Relaxed structures: Fm-3m CoSi2(111) on P6222 NbSi2(0001)

7 cells of CoSi2(111) on 4 of NbSi2(0001), with [2-31] along [11-20]; the film is strained by −3.6% and −3.6% in the plane and +3.3% along its normal. The learned potential PET-MAD placed the film on the substrate, for up to three pairs of terminations. DFT then relaxed up to 6 Å on each side of the interface, with the rest of the substrate held and the rest of the film rigid, and the same atoms of each slab alone.

The interface (28 Co, 24 Nb and 104 Si atoms), relaxed in r2SCAN+rVV10:
156
Lattice="9.5691 0 0 -4.7846 8.2871 0 0 0 38.4" pbc="T T F"
Si -0.061 1.371 7.246
Si 4.723 1.371 7.246
Si 2.446 2.779 7.243
Si 7.231 2.779 7.243
Si -2.454 5.514 7.246
Si 2.331 5.514 7.246
Si 0.054 6.922 7.243
Si 4.839 6.922 7.243
Nb 2.393 0.003 7.306
Nb 7.178 0.003 7.306
Nb 0.001 4.147 7.306
Nb 4.786 4.147 7.306
Si 3.638 0.658 9.427
Si 8.423 0.658 9.427
Nb 1.192 2.074 9.442
Nb 5.977 2.074 9.442
Si -1.254 3.492 9.423
Si 3.531 3.492 9.423
Si 1.246 4.801 9.427
Si 6.031 4.801 9.427
Nb -1.2 6.218 9.442
Nb 3.585 6.218 9.442
Si -3.646 7.636 9.423
Si 1.138 7.636 9.423
Si 1.147 0.657 11.61
Si 5.932 0.657 11.61
Nb -1.196 2.074 11.608
Nb 3.589 2.074 11.608
Si 1.248 3.491 11.613
Si 6.032 3.491 11.613
Si -1.245 4.801 11.61
Si 3.54 4.801 11.61
Nb -3.588 6.218 11.608
Nb 1.196 6.218 11.608
Si -1.144 7.635 11.613
Si 3.64 7.635 11.613
Nb 2.396 0.003 13.814
Nb 7.175 0.006 13.804
Si -0.013 1.3 13.791
Si 4.8 1.334 13.836
Si 2.386 2.837 13.768
Si 7.151 2.811 13.828
Nb -0.009 4.14 13.79
Nb 4.796 4.153 13.812
Si -2.398 5.453 13.811
Si 2.407 5.465 13.784
Si 0.01 6.983 13.809
Si 4.785 6.975 13.794
Nb 1.196 2.081 15.928
Si 3.522 3.402 15.923
Si 1.27 4.839 15.924
Si 3.657 0.647 16.021
Si 8.419 0.687 16.01
Si -1.288 3.502 15.97
Nb -1.194 6.245 15.992
Nb 3.584 6.239 15.963
Si -3.645 7.58 15.999
Si 1.159 7.63 16.003
Nb 5.984 2.065 16.128
Si 6.038 4.82 16.067
Si 0.984 0.651 18.017
Si 3.595 4.671 17.985
Si 1.225 3.543 18.069
Si -0.912 4.869 18.067
Nb 1.38 6.18 18.136
Nb 3.473 2.006 18.174
Nb -1.151 2.179 18.168
Nb 5.938 6.221 18.341
Si -1.046 7.511 18.297
Si 3.61 7.712 18.255
Si 5.747 3.468 18.37
Si 5.971 0.65 18.689
Si 2.113 0.086 19.985
Si -2.085 4.219 19.958
Si 3.681 5.818 20.04
Si 8.128 0.895 20.399
Si 4.752 2.322 20.409
Si 1.26 3.334 20.38
Si 0.439 6.971 20.406
Co -1.769 6.423 20.679
Co 4.883 7.513 20.821
Co 5.461 4.507 20.85
Co 6.027 0.65 21.118
Co 2.722 1.849 21.111
Co -0.797 2.88 21.097
Co 1.814 5.396 21.066
Si 3.348 3.893 21.845
Si 3.947 0.17 21.904
Si 0.64 1.32 21.871
Si 6.698 2.664 21.924
Si -0.238 4.949 21.861
Si 2.656 7.323 21.897
Si -3.471 6.188 22.097
Si 1.89 5.349 23.347
Si 6.045 0.635 23.417
Si 2.631 1.842 23.38
Si -0.777 2.961 23.368
Si 5.356 4.207 23.366
Si -1.467 6.539 23.41
Si 4.674 7.726 23.359
Co 3.981 0.222 24.184
Co 0.583 1.392 24.189
Co 6.716 2.636 24.195
Co 3.32 3.829 24.174
Co -0.145 4.966 24.185
Co -3.521 6.173 24.25
Co 2.638 7.327 24.176
Si 8.086 1.042 25.08
Si 4.657 2.212 25.077
Si 1.258 3.398 25.058
Si -2.172 4.582 25.125
Si 3.994 5.779 25.114
Si 0.582 6.942 25.089
Si -2.836 8.141 25.12
Si 3.979 0.235 26.542
Si 0.562 1.419 26.542
Si 6.713 2.603 26.542
Si 3.296 3.787 26.542
Si -0.122 4.971 26.542
Si -3.539 6.155 26.542
Si 2.612 7.339 26.542
Co 8.08 1.023 27.395
Co 4.662 2.207 27.395
Co 1.245 3.391 27.395
Co -2.173 4.574 27.395
Co 3.979 5.758 27.395
Co 0.561 6.942 27.395
Co -2.857 8.126 27.395
Si 6.03 0.629 28.241
Si 2.613 1.813 28.241
Si -0.805 2.997 28.241
Si 5.347 4.181 28.241
Si 1.929 5.365 28.241
Si -1.488 6.549 28.241
Si 4.663 7.732 28.241
Si 8.081 1.024 29.694
Si 4.663 2.208 29.694
Si 1.246 3.392 29.694
Si -2.172 4.576 29.694
Si 3.98 5.76 29.694
Si 0.562 6.943 29.694
Si -2.856 8.127 29.694
Co 6.029 0.63 30.562
Co 2.612 1.813 30.562
Co -0.806 2.997 30.562
Co 5.346 4.181 30.562
Co 1.928 5.365 30.562
Co -1.489 6.549 30.562
Co 4.662 7.733 30.562
Si 3.98 0.233 31.248
Si 0.563 1.417 31.248
Si 6.714 2.601 31.248
Si 3.297 3.785 31.248
Si -0.121 4.968 31.248
Si -3.538 6.152 31.248
Si 2.613 7.336 31.248

The strained slab of Fm-3m CoSi2(111) alone (28 Co and 56 Si atoms), relaxed in r2SCAN+rVV10:
84
Lattice="9.5691 0 0 -4.7846 8.2871 0 0 0 24" pbc="T T F"
Si 8.113 1.041 6.444
Si 4.695 2.225 6.444
Si 1.278 3.409 6.444
Si -2.14 4.593 6.444
Si 4.012 5.777 6.444
Si 0.594 6.961 6.444
Si -2.823 8.145 6.444
Co 6.063 0.656 7.202
Co 2.646 1.84 7.202
Co -0.772 3.024 7.202
Co 5.38 4.208 7.202
Co 1.962 5.392 7.202
Co -1.455 6.576 7.202
Co 4.696 7.76 7.202
Si 4.011 0.267 8.079
Si 0.594 1.451 8.079
Si 6.745 2.634 8.079
Si 3.328 3.818 8.079
Si -0.09 5.002 8.079
Si -3.507 6.186 8.079
Si 2.644 7.37 8.079
Si 6.054 0.655 9.526
Si 2.636 1.839 9.526
Si -0.782 3.022 9.526
Si 5.37 4.206 9.526
Si 1.953 5.39 9.526
Si -1.465 6.574 9.526
Si 4.687 7.758 9.526
Co 4.003 0.265 10.394
Co 0.585 1.449 10.394
Co 6.737 2.633 10.394
Co 3.319 3.817 10.394
Co -0.098 5.001 10.394
Co -3.516 6.185 10.394
Co 2.636 7.369 10.394
Si 8.104 1.058 11.271
Si 4.686 2.242 11.271
Si 1.269 3.425 11.271
Si -2.149 4.609 11.271
Si 4.003 5.793 11.271
Si 0.585 6.977 11.271
Si -2.832 8.161 11.271
Si 3.994 0.262 12.724
Si 0.576 1.446 12.724
Si 6.728 2.63 12.724
Si 3.31 3.813 12.724
Si -0.107 4.997 12.724
Si -3.525 6.181 12.724
Si 2.627 7.365 12.724
Co 8.094 1.049 13.576
Co 4.677 2.233 13.576
Co 1.259 3.417 13.576
Co -2.159 4.601 13.576
Co 3.993 5.785 13.576
Co 0.575 6.969 13.576
Co -2.842 8.153 13.576
Si 6.045 0.656 14.422
Si 2.627 1.84 14.422
Si -0.79 3.023 14.422
Si 5.361 4.207 14.422
Si 1.944 5.391 14.422
Si -1.474 6.575 14.422
Si 4.678 7.759 14.422
Si 8.095 1.05 15.875
Si 4.678 2.234 15.875
Si 1.26 3.418 15.875
Si -2.158 4.602 15.875
Si 3.994 5.786 15.875
Si 0.576 6.97 15.875
Si -2.841 8.154 15.875
Co 6.044 0.656 16.744
Co 2.626 1.84 16.744
Co -0.791 3.024 16.744
Co 5.36 4.208 16.744
Co 1.943 5.392 16.744
Co -1.475 6.575 16.744
Co 4.677 7.759 16.744
Si 3.995 0.26 17.43
Si 0.577 1.443 17.43
Si 6.729 2.627 17.43
Si 3.311 3.811 17.43
Si -0.106 4.995 17.43
Si -3.524 6.179 17.43
Si 2.628 7.363 17.43
